Relaxed structures from a DFT study of these cases:
- an O vacancy near the interface of amorphous Al2O3 on amorphous InGaZn4O7
- an O vacancy with added N near the interface of amorphous Al2O3 on amorphous InGaZn4O7

They can include metastable forms and reference structures, such as a clean host or a free molecule. Learned potentials proposed many of the starting structures, and made any amorphous part.

A periodic cell (Al52Ga11In11NO154Zn44, charge +4, net moment 1 μB), relaxed in r2SCAN:
273
Lattice="11 0 0 0 11 0 0 0 25.5228" pbc="T T T"
Al 3.621 1.363 0.047
Zn 3.546 4.404 0.029
O 2.156 0.322 0.057
O 5.508 3.934 0.175
O 8.537 7.731 0.178
Zn 0.612 1.438 0.294
Al 10.663 4.568 0.37
Zn 2.213 6.957 0.414
Zn 5.13 8.612 0.406
Ga 6.655 0.509 0.504
Zn 10.453 7.77 0.483
In 7.514 5.806 0.645
O 7.039 9.741 0.605
O 3.241 8.815 0.808
Zn 8.593 2.353 1.416
O 2.992 5.589 1.46
O 6.023 7.186 1.489
O 3.921 1.909 1.702
O 10.412 1.602 1.862
O 6.851 1.398 2.11
O 7.721 4.026 2.083
O 0.869 7.598 2.089
O 10.844 4.476 2.165
In 7.745 8.456 2.154
In 5.653 3.217 2.257
Zn 4.453 6.501 2.412
Zn 1.363 5.684 2.607
O 8.787 6.653 2.586
Zn 2.361 8.902 2.634
Zn 10.663 10.94 2.811
Ga 3.036 0.976 3.039
O 9.522 9.393 3.003
O 1.646 10.695 3.029
Zn 0.33 2.8 3.215
O 4.844 4.879 3.413
Zn 10.47 7.689 3.524
In 8.937 4.856 3.638
O 3.773 7.897 3.638
O 6.943 9.563 3.724
Zn 6.294 0.54 3.758
O 4.371 10.936 3.77
O 2.15 2.428 3.857
O 5.355 2.437 4.336
O 1.94 5.47 4.488
Zn 5.213 8.957 4.452
O 10.178 3.396 4.747
In 3.409 3.856 4.745
Ga 8.662 10.037 4.659
O 10.288 0.192 4.823
O 0.933 8.418 4.847
Zn 5.736 5.773 4.883
O 9.908 6.356 5.105
Zn 2.597 7.305 5.096
Zn 1.092 10.381 5.067
O 7.653 0.504 5.345
O 7.539 4.988 5.261
Zn 4.293 0.597 5.615
O 6.357 7.384 5.649
In 0.344 4.878 5.781
Zn 9.414 1.659 5.879
O 8.908 8.704 5.929
In 6.47 3.15 5.959
Ga 8.142 6.877 5.981
O 2.441 0.29 6.163
O 4.78 4.541 6.213
O 4.938 9.774 6.218
O 1.835 3.607 6.646
In 10.795 8.046 6.607
Zn 6.595 10.764 6.824
Zn 1.44 1.691 6.903
O 3.29 7.663 6.858
O 5.418 1.488 7.015
O 8.124 2.63 7.125
Zn 5.358 8.131 7.269
Zn 2.923 9.61 7.29
O 0.544 6.222 7.448
O 10.644 1.542 7.539
O 0.904 9.437 7.622
O 8.632 6.852 7.817
Zn 4.647 5.163 8.025
Zn 2.291 6.853 8.269
O 6.685 9.582 8.344
Zn 4.179 1.203 8.486
Ga 1.924 3.849 8.506
Zn 0.013 10.877 8.541
Zn 6.957 2.269 8.633
Zn 9.679 2.922 8.553
O 5.524 6.795 8.677
O 2.568 2.165 8.931
Zn 10.131 5.774 8.891
O 3.845 10.307 8.946
O 5.862 3.955 8.998
Zn 7.165 5.661 9.1
In 8.273 8.513 9.146
O 3.037 5.136 9.153
O 0.306 4.015 9.344
O 8.681 4.497 9.367
O 9.473 10.147 9.582
O 5.629 1.414 9.877
Zn 5.677 10.33 9.909
O 8.516 2.047 10.041
O 2.489 7.65 9.98
O 1.014 0.062 10.214
O 10.432 7.147 10.239
O 7.449 7.159 10.521
Zn 5.456 7.471 10.527
In 2.603 9.666 10.532
Ga 5.343 3.116 10.609
Ga 8.493 0.351 10.704
In 2.11 1.737 10.965
Ga 8.435 3.668 11.125
Ga 1.059 7.245 11.072
Zn 3.373 5.24 11.192
O 7.175 10.204 11.183
Zn 0.334 4.434 11.287
Zn 10.665 9.89 11.318
O 4.656 9.085 11.543
O 3.784 3.277 11.603
O 6.678 3.877 11.617
Zn 8.978 6.957 11.737
O 9.578 4.974 11.848
O 4.941 6.161 11.936
O 3.101 0.254 11.964
O 1.133 8.824 11.995
O 0.662 2.7 12.095
O 1.639 5.743 12.058
O 9.624 0.301 12.159
O 9.405 8.641 12.633
O 5.656 0.774 12.714
Al 4.389 10.416 12.679
Zn 6.541 5.406 12.797
O 8.596 2.648 12.904
Ga 10.233 1.795 13.004
Zn 7.811 9.667 12.992
Zn 4.791 7.59 13.25
N 5.715 1.708 13.53
O 8.049 6.274 13.649
Zn 0.003 8.579 13.697
Zn 4.374 3.352 13.796
Zn 9.712 5.31 13.801
O 2.99 7.45 13.882
Al 1.964 6.011 14.03
Zn 1.344 2.932 14.128
O 2.7 4.334 14.133
O 6.371 8.346 14.091
Ga 7.377 2.695 14.241
O 0.235 6.67 14.249
O 0.406 1.216 14.26
O 4.227 9.861 14.337
O 6.246 4.161 14.415
O 10.545 3.794 14.506
O 7.251 10.62 14.613
O 1.259 9.587 14.814
Al 7.662 7.416 14.977
Al 2.847 8.841 14.963
Al 5.806 9.782 15.293
Al 0.428 0.002 15.496
O 4.17 2.815 15.736
O 7.896 1.915 15.799
O 9.153 7.861 15.815
O 9.764 10.461 15.908
Al 8.164 0.189 15.979
Al 6.089 4.959 16.046
O 4.403 5.466 16.003
O 1.869 5.919 15.954
Al 3.002 4.251 16.107
Al 0.249 6.72 16.081
Al 10.775 3.828 16.227
O 6.816 6.528 16.204
O 1.466 3.2 16.255
O 5.304 0.108 16.545
O 3.235 8.314 16.578
O 10.186 5.468 16.713
O 6.465 8.939 16.713
O 7.494 4.23 16.948
O 0.938 0.512 17.013
Al 4.754 1.73 16.988
Al 9.82 9.008 16.954
O 0.408 8.208 17.062
O 9.845 2.893 17.312
Al 3.515 6.367 17.378
Al 7.955 2.553 17.544
Al 1.608 1.964 17.558
O 7.747 0.069 17.723
Al 8.655 5.377 17.652
Al 6.432 7.49 17.813
Al 1.996 8.6 17.847
O 3.107 4.595 17.902
O 3.281 1.525 17.959
O 6.067 2.447 18.04
Al 6.109 10.259 17.985
O 5.039 6.513 18.386
O 7.776 6.595 18.578
O 2.433 7.101 18.598
O 9.493 9.444 18.648
O 2.285 10.009 18.817
O 1.074 2.913 18.941
O 8.725 1.918 19.137
O 5.952 8.819 19.071
Al 10.175 3.056 19.157
O 9.174 4.575 19.184
Al 8.944 0.148 19.251
O 5.144 0.168 19.314
Al 3.374 0.332 19.252
Al 2.494 4.135 19.482
Al 5.704 3.081 19.656
O 6.43 4.672 20.037
Al 10.001 8.49 20.042
O 3.93 3.088 20.122
O 1.126 5.27 20.061
Al 5.174 5.919 20.056
O 0.734 8.385 20.082
Al 8.132 5.618 20.194
O 10.7 0.247 20.262
Al 2.015 6.924 20.31
Al 1.219 10.115 20.383
O 9.293 7.003 20.477
O 3.552 5.584 20.635
Al 5.032 8.642 20.573
O 7.777 10.767 20.574
O 2.472 0.405 20.772
Al 6.132 0.334 20.858
O 3.292 8.352 20.939
O 10.515 3.012 20.972
O 5.94 2.066 21.107
O 5.83 7.143 21.191
Al 0.545 4.354 21.419
O 9.575 9.189 21.65
Al 10.749 1.414 21.675
O 5.303 9.985 21.667
Al 4.317 2.622 21.843
O 2.151 3.781 22.056
O 8.333 5.55 22.057
O 1.804 6.669 22.144
Al 8.998 7.275 22.195
O 1.046 9.962 22.326
Al 8.428 10.464 22.25
Al 2.382 0.312 22.55
O 9.246 1.108 22.539
Al 3.27 5.35 22.501
Al 2.912 8.129 22.688
O 3.992 1.144 22.771
O 4.702 4.097 22.813
O 1.084 1.568 22.932
O 6.869 0.293 23.037
O 10.765 4.796 22.968
O 7.622 8.001 22.982
Al 5.951 7.26 23.087
O 4.155 6.901 23.162
O 10.416 7.437 23.271
Al 10.643 9.234 23.253
O 7.537 3.375 23.414
Al 8.942 4.568 23.353
Al 5.1 10.569 23.399
O 3.281 9.855 23.518
Al 7.916 1.659 23.561
Al 0.782 6.289 23.646
Al 1.638 3.245 23.753
O 9.063 9.914 23.929
Al 6.028 4.237 23.991
O 2.276 5.114 24.092
O 5.767 8.879 24.129
O 6.501 5.912 24.202
O 1.898 7.882 24.259
Al 7.727 8.904 24.565
O 3.007 2.735 24.754
O 0.425 9.311 24.997
Al 2.255 9.61 25.049
O 5.044 0.415 25.106
O 0.393 3.18 25.099
O 9.056 4.729 25.145
O 8.04 1.478 25.29
O 0.346 6.117 25.433

A periodic cell (Al52Ga11In11NO154Zn44, charge +3, net moment 2 μB), relaxed in HSE06:
273
Lattice="11 0 0 0 11 0 0 0 25.5228" pbc="T T T"
O 2.189 0.295 0.012
Al 3.625 1.327 0.018
Zn 3.578 4.341 0.047
Zn 0.564 1.328 0.154
O 5.523 3.882 0.164
Zn 2.375 6.855 0.195
O 8.569 7.762 0.194
Al 10.704 4.59 0.336
Zn 10.549 7.897 0.418
Zn 5.102 8.635 0.369
Ga 6.663 0.501 0.466
In 7.58 5.849 0.65
O 7.007 9.731 0.591
O 3.203 8.781 0.744
Zn 8.618 2.34 1.363
O 3.018 5.591 1.436
O 6.024 7.205 1.452
O 3.941 1.888 1.673
O 10.431 1.586 1.813
O 6.869 1.38 2.073
O 7.751 4.007 2.06
O 10.862 4.495 2.136
O 0.816 7.617 2.136
In 7.735 8.47 2.133
In 5.701 3.207 2.221
Zn 4.468 6.518 2.385
Zn 1.365 5.746 2.531
Zn 2.337 8.873 2.537
O 8.689 6.634 2.608
Zn 10.653 10.922 2.748
Ga 3.038 0.975 2.998
O 9.496 9.392 3.009
O 1.655 10.688 3.006
Zn 0.339 2.813 3.147
O 4.876 4.887 3.377
Zn 10.436 7.69 3.527
In 8.932 4.84 3.621
O 3.765 7.909 3.614
Zn 6.298 0.556 3.734
O 6.936 9.566 3.714
O 2.173 2.43 3.843
O 4.369 10.971 3.784
O 5.414 2.463 4.282
Zn 5.193 8.985 4.414
O 1.955 5.468 4.454
O 10.2 3.413 4.717
In 3.44 3.882 4.655
Ga 8.659 10.031 4.651
O 10.281 0.197 4.792
Zn 5.771 5.747 4.868
O 0.924 8.424 4.888
Zn 1.089 10.381 4.983
O 9.898 6.355 5.089
Zn 2.591 7.322 5.069
O 7.654 0.491 5.346
O 7.555 4.958 5.261
Zn 4.233 0.555 5.63
In 0.362 4.896 5.733
O 6.375 7.359 5.65
Zn 9.394 1.643 5.869
In 6.457 3.13 5.939
O 8.918 8.703 5.93
Ga 8.155 6.869 5.967
O 2.38 0.258 6.179
O 4.767 4.517 6.186
O 4.926 9.753 6.205
In 10.795 8.052 6.613
O 1.784 3.608 6.664
Zn 1.379 1.714 6.803
Zn 6.558 10.765 6.803
O 3.265 7.656 6.857
O 5.369 1.486 6.984
O 8.093 2.619 7.121
Zn 5.327 8.101 7.232
Zn 2.872 9.592 7.317
O 0.52 6.213 7.426
O 10.623 1.515 7.537
O 0.886 9.362 7.73
O 8.626 6.857 7.814
Zn 4.631 5.147 8.011
Zn 2.258 6.856 8.275
O 6.669 9.611 8.349
Zn 4.161 1.211 8.487
Ga 1.899 3.836 8.514
Zn 6.952 2.306 8.647
Zn 9.674 2.903 8.563
Zn 0.011 10.864 8.555
O 5.519 6.786 8.666
Zn 10.129 5.771 8.891
O 2.577 2.187 8.987
O 5.846 3.969 9.021
O 3.826 10.313 8.957
O 3.014 5.134 9.139
Zn 7.165 5.665 9.092
In 8.236 8.521 9.097
O 0.291 4.006 9.364
O 8.672 4.489 9.377
O 9.448 10.123 9.586
O 5.622 1.431 9.869
Zn 5.668 10.355 9.913
O 2.502 7.652 9.993
O 8.511 2.042 10.056
O 1.011 0.057 10.231
O 10.469 7.098 10.271
O 7.457 7.182 10.499
Zn 5.454 7.454 10.521
In 2.594 9.667 10.537
Ga 5.339 3.116 10.626
Ga 8.486 0.34 10.704
In 2.102 1.728 10.982
Ga 8.432 3.664 11.134
Ga 1.089 7.234 11.094
Zn 3.376 5.23 11.2
O 7.152 10.234 11.207
Zn 0.323 4.435 11.308
Zn 10.648 9.858 11.308
O 3.793 3.284 11.623
O 6.682 3.867 11.632
O 4.646 9.082 11.564
Zn 8.985 6.964 11.718
O 9.564 4.965 11.872
O 4.95 6.167 11.949
O 3.101 0.248 11.963
O 1.133 8.82 11.998
O 9.631 0.293 12.14
O 0.663 2.693 12.11
O 1.65 5.735 12.081
O 9.408 8.639 12.64
Al 4.372 10.407 12.697
O 5.634 0.773 12.751
Zn 6.549 5.399 12.813
O 8.609 2.638 12.93
Ga 10.235 1.769 12.994
Zn 7.801 9.657 12.999
Zn 4.777 7.614 13.246
N 5.728 1.689 13.559
O 8.041 6.288 13.668
Zn 0.011 8.576 13.708
Zn 4.385 3.385 13.845
Zn 9.712 5.335 13.823
O 2.988 7.453 13.915
Al 1.973 6.011 14.069
O 6.369 8.358 14.102
Zn 1.314 2.946 14.163
O 2.693 4.333 14.162
O 0.38 1.222 14.28
Ga 7.402 2.697 14.274
O 0.25 6.679 14.281
O 6.259 4.152 14.441
O 4.223 9.859 14.357
O 10.551 3.836 14.552
O 7.257 10.624 14.632
O 1.259 9.603 14.822
Al 7.651 7.427 14.998
Al 2.839 8.846 14.994
Al 5.812 9.787 15.312
Al 0.421 0.007 15.513
O 7.908 1.913 15.827
O 4.169 2.803 15.763
O 9.143 7.872 15.828
O 9.762 10.463 15.928
Al 8.159 0.184 16.008
O 4.404 5.45 16.019
O 1.877 5.919 15.984
Al 3.01 4.235 16.136
Al 6.093 4.962 16.072
Al 0.267 6.727 16.112
O 6.794 6.538 16.21
O 1.47 3.2 16.279
Al 10.793 3.857 16.267
O 5.314 0.11 16.563
O 3.219 8.32 16.604
O 6.475 8.944 16.724
O 10.2 5.492 16.755
O 0.943 0.523 17.017
Al 4.758 1.725 17.018
O 7.508 4.243 16.956
Al 9.817 9.008 16.969
O 0.411 8.219 17.074
O 9.849 2.929 17.338
Al 3.507 6.357 17.395
Al 1.615 1.962 17.581
Al 7.97 2.569 17.564
O 7.751 0.063 17.741
Al 8.67 5.37 17.688
Al 6.429 7.492 17.823
O 3.111 4.588 17.919
Al 1.992 8.603 17.887
O 3.283 1.511 17.977
O 6.074 2.461 18.045
Al 6.113 10.265 18.011
O 5.038 6.508 18.384
O 7.776 6.594 18.584
O 2.429 7.093 18.611
O 9.501 9.445 18.657
O 2.287 10.014 18.843
O 1.078 2.911 18.953
O 8.738 1.921 19.136
O 5.933 8.814 19.066
Al 10.186 3.061 19.188
O 9.171 4.574 19.216
O 5.151 0.178 19.333
Al 8.953 0.151 19.262
Al 3.38 0.331 19.285
Al 2.506 4.135 19.507
Al 5.703 3.081 19.664
O 6.434 4.669 20.033
O 3.93 3.071 20.127
O 1.135 5.258 20.062
Al 5.183 5.913 20.054
O 0.746 8.399 20.098
Al 10.011 8.503 20.059
O 10.689 0.26 20.244
Al 8.136 5.635 20.216
Al 2.033 6.91 20.328
Al 1.198 10.133 20.412
O 9.311 7.009 20.476
O 3.568 5.554 20.625
Al 5.038 8.623 20.579
O 7.771 10.77 20.558
O 2.456 0.409 20.79
Al 6.14 0.343 20.906
O 10.544 3.01 20.994
O 3.309 8.308 20.957
O 5.944 2.08 21.107
O 5.862 7.133 21.169
Al 0.566 4.367 21.443
O 9.551 9.187 21.649
Al 10.773 1.398 21.689
O 5.296 9.97 21.654
Al 4.322 2.615 21.85
O 2.17 3.78 22.067
O 8.353 5.568 22.057
O 1.827 6.616 22.129
Al 9.028 7.312 22.198
Al 8.421 10.468 22.229
O 0.954 10.072 22.343
O 9.251 1.105 22.52
Al 3.288 5.323 22.506
Al 2.369 0.311 22.574
Al 2.969 8.063 22.722
O 3.993 1.132 22.756
O 4.726 4.075 22.82
O 6.837 0.333 22.953
O 1.09 1.597 22.955
O 10.776 4.835 22.973
O 7.627 7.95 23.002
O 4.212 6.832 23.149
Al 5.978 7.216 23.078
O 10.425 7.497 23.29
O 7.567 3.386 23.403
Al 8.957 4.595 23.356
Al 10.623 9.312 23.369
Al 5.068 10.551 23.378
Al 7.911 1.663 23.517
O 3.259 9.843 23.478
Al 0.798 6.358 23.638
Al 1.657 3.255 23.769
O 8.963 9.942 23.898
Al 6.053 4.223 23.999
O 2.309 5.108 24.111
O 5.764 8.869 24.095
O 6.531 5.888 24.227
O 1.92 7.876 24.18
Al 7.707 8.883 24.559
O 3.026 2.712 24.74
Al 2.121 9.555 24.994
O 5.058 0.4 25.075
O 0.411 3.17 25.101
O 9.084 4.743 25.143
O 0.303 9.546 25.08
O 8.028 1.473 25.244
O 0.378 6.151 25.429

A periodic cell (Al52Ga11In11NO154Zn44, charge +2, net moment 1 μB), relaxed in HSE06:
273
Lattice="11 0 0 0 11 0 0 0 25.5228" pbc="T T T"
Al 3.624 1.328 0.015
Zn 3.57 4.336 0.064
Zn 0.563 1.337 0.155
O 5.513 3.876 0.171
Zn 2.381 6.853 0.19
O 8.572 7.766 0.193
Al 10.703 4.595 0.34
Zn 5.093 8.636 0.369
Ga 6.66 0.502 0.468
Zn 10.547 7.9 0.459
O 7.008 9.734 0.583
In 7.582 5.852 0.671
O 3.193 8.784 0.748
Zn 8.613 2.336 1.373
O 3.007 5.595 1.44
O 5.999 7.213 1.447
O 3.937 1.882 1.668
O 10.43 1.591 1.803
O 6.861 1.379 2.071
O 7.744 3.993 2.066
O 10.856 4.499 2.134
In 7.725 8.468 2.128
In 5.692 3.209 2.234
O 0.793 7.628 2.163
Zn 4.455 6.522 2.4
Zn 1.349 5.759 2.538
Zn 2.332 8.878 2.544
O 8.623 6.61 2.582
Zn 10.662 10.922 2.729
Ga 3.027 0.981 3
O 9.492 9.398 2.968
O 1.649 10.687 3.01
Zn 0.329 2.817 3.151
O 4.862 4.89 3.384
In 8.917 4.843 3.629
Zn 10.449 7.737 3.597
O 3.746 7.914 3.625
Zn 6.276 0.571 3.737
O 6.917 9.579 3.686
O 2.169 2.448 3.813
O 4.353 10.975 3.781
O 5.415 2.465 4.277
O 1.944 5.49 4.449
Zn 5.186 8.987 4.411
Ga 8.644 10.066 4.602
O 10.188 3.412 4.71
In 3.408 3.893 4.676
O 10.266 0.216 4.756
Zn 5.769 5.746 4.874
O 0.887 8.427 4.949
Zn 1.054 10.386 5.011
O 9.885 6.338 5.056
Zn 2.564 7.344 5.093
O 7.644 0.507 5.327
O 7.548 4.958 5.273
Zn 4.217 0.542 5.634
In 0.353 4.901 5.728
O 6.372 7.357 5.665
O 8.922 8.707 5.81
Zn 9.415 1.661 5.859
In 6.453 3.128 5.942
Ga 8.16 6.904 5.957
O 2.368 0.245 6.179
O 4.762 4.518 6.176
O 4.937 9.758 6.19
O 1.794 3.618 6.617
In 10.725 8.045 6.694
Zn 6.566 10.764 6.79
Zn 1.439 1.702 6.935
O 3.278 7.674 6.867
O 5.368 1.482 6.969
O 8.097 2.613 7.112
Zn 5.341 8.121 7.251
Zn 2.852 9.594 7.332
O 0.537 6.197 7.423
O 10.619 1.522 7.531
O 0.874 9.358 7.74
O 8.808 7.019 7.766
Zn 4.633 5.168 7.989
Zn 2.249 6.885 8.278
O 6.654 9.59 8.324
Zn 4.164 1.209 8.477
Ga 1.901 3.87 8.474
Zn 6.964 2.294 8.638
Zn 9.678 2.915 8.56
Zn 0.011 10.871 8.553
O 5.537 6.783 8.678
O 2.505 2.145 8.833
Zn 10.121 5.792 8.9
O 5.832 3.943 8.975
O 3.811 10.318 8.96
O 3.01 5.165 9.085
Zn 7.089 5.586 9.23
In 8.21 8.543 9.171
O 0.302 4.006 9.351
O 8.673 4.504 9.36
O 9.467 10.14 9.569
O 5.632 1.411 9.85
Zn 5.654 10.347 9.919
O 2.502 7.663 10.009
O 8.504 2.05 10.054
O 1.008 0.067 10.226
O 10.47 7.104 10.291
O 7.449 7.146 10.508
Zn 5.44 7.475 10.534
Ga 5.319 3.097 10.599
In 2.598 9.683 10.575
Ga 8.486 0.34 10.684
In 2.101 1.755 10.916
Ga 1.087 7.243 11.112
O 7.22 10.116 11.097
Ga 8.432 3.657 11.161
Zn 3.372 5.244 11.167
O 3.659 3.285 11.333
Zn 0.327 4.434 11.301
Zn 10.642 9.875 11.319
O 6.659 3.924 11.551
O 4.639 9.136 11.565
Zn 8.972 6.964 11.749
O 9.568 4.972 11.854
O 4.932 6.182 11.941
O 3.064 0.286 11.973
O 1.124 8.833 12.007
O 9.598 0.305 12.146
O 0.655 2.686 12.086
O 1.653 5.73 12.082
O 9.394 8.657 12.638
Al 4.386 10.507 12.706
O 5.738 0.651 12.798
O 8.625 2.689 12.937
Zn 6.489 5.353 12.864
Ga 10.228 1.787 12.985
Zn 7.774 9.694 12.982
Zn 4.763 7.654 13.223
N 5.692 1.781 13.456
O 8.03 6.287 13.649
Zn 10.992 8.573 13.712
Zn 9.675 5.298 13.816
O 2.982 7.435 13.909
Zn 4.387 3.164 13.95
Al 1.983 5.975 14.045
Zn 1.344 2.937 14.132
O 2.763 4.288 14.147
O 6.364 8.362 14.09
Ga 7.293 2.548 14.208
O 0.371 1.232 14.275
O 0.252 6.681 14.262
O 4.209 9.856 14.351
O 10.627 3.875 14.537
O 6.279 4.14 14.455
O 7.299 10.589 14.672
O 1.255 9.597 14.821
Al 7.645 7.43 14.979
Al 2.837 8.836 14.976
Al 5.808 9.797 15.296
Al 0.44 0.016 15.506
O 7.925 1.908 15.827
O 9.128 7.902 15.813
O 4.204 2.841 15.891
Al 8.185 0.188 16.026
O 4.417 5.482 16.044
O 1.865 5.874 15.952
O 9.794 10.481 15.964
Al 3.03 4.254 16.149
Al 6.103 4.949 16.052
Al 0.277 6.718 16.081
O 6.831 6.521 16.214
O 1.5 3.198 16.28
Al 10.832 3.877 16.254
O 5.32 0.115 16.57
O 3.207 8.303 16.593
O 10.196 5.504 16.742
O 6.398 8.916 16.722
O 1.003 0.522 16.999
O 7.494 4.242 16.99
Al 9.827 9.005 16.965
Al 4.786 1.717 17.083
O 0.412 8.198 17.068
O 9.875 2.956 17.322
Al 3.535 6.369 17.415
Al 7.993 2.583 17.541
Al 1.647 1.967 17.578
O 7.756 0.002 17.749
Al 8.671 5.37 17.679
Al 6.441 7.479 17.822
O 3.11 4.615 17.937
Al 1.989 8.597 17.871
O 3.298 1.506 18.024
Al 6.109 10.237 18.001
O 6.114 2.43 18.094
O 5.05 6.518 18.416
O 7.791 6.593 18.594
O 2.437 7.103 18.619
O 9.528 9.431 18.663
O 2.273 9.997 18.85
O 1.096 2.909 18.955
O 8.776 1.898 19.096
O 5.974 8.804 19.089
Al 10.205 3.059 19.168
O 9.181 4.568 19.213
O 5.145 0.147 19.336
Al 8.956 0.132 19.251
Al 3.375 0.3 19.295
Al 2.514 4.139 19.514
Al 5.725 3.084 19.684
O 3.949 3.087 20.142
O 6.448 4.671 20.055
O 1.141 5.26 20.068
Al 5.193 5.912 20.076
O 0.75 8.386 20.129
Al 10.019 8.491 20.067
Al 8.15 5.628 20.215
O 10.696 0.249 20.257
Al 2.039 6.913 20.334
Al 1.197 10.121 20.426
O 9.327 6.995 20.486
O 3.574 5.56 20.64
Al 5.055 8.619 20.586
O 7.781 10.779 20.562
O 2.461 0.388 20.803
Al 6.143 0.333 20.893
O 10.548 3.009 20.984
O 3.323 8.308 20.966
O 5.95 2.068 21.118
O 5.866 7.13 21.193
Al 0.564 4.367 21.442
Al 10.773 1.4 21.686
O 9.545 9.18 21.651
O 5.306 9.968 21.66
Al 4.33 2.613 21.858
O 2.168 3.783 22.07
O 8.352 5.566 22.063
O 1.832 6.617 22.136
Al 9.027 7.31 22.203
Al 8.428 10.473 22.231
O 0.953 10.067 22.363
O 9.253 1.112 22.524
Al 3.288 5.323 22.514
Al 2.369 0.307 22.586
Al 2.976 8.062 22.727
O 3.991 1.132 22.764
O 4.728 4.073 22.829
O 6.844 0.327 22.966
O 1.09 1.6 22.953
O 10.775 4.833 22.974
O 7.63 7.945 23.015
Al 5.98 7.214 23.093
O 4.212 6.828 23.166
O 10.425 7.494 23.292
O 7.564 3.386 23.411
Al 8.954 4.597 23.364
Al 10.624 9.305 23.383
Al 5.074 10.549 23.381
Al 7.912 1.663 23.524
O 3.264 9.84 23.482
Al 0.797 6.36 23.642
Al 1.654 3.259 23.769
O 8.97 9.944 23.9
Al 6.051 4.222 24.012
O 2.307 5.109 24.117
O 5.761 8.867 24.097
O 6.534 5.885 24.241
O 1.92 7.878 24.181
Al 7.712 8.886 24.563
O 3.022 2.715 24.741
Al 2.116 9.555 24.996
O 5.056 0.399 25.075
O 0.409 3.176 25.098
O 9.083 4.747 25.147
O 0.3 9.538 25.095
O 8.03 1.473 25.248
O 0.378 6.158 25.436
O 2.184 0.299 25.518
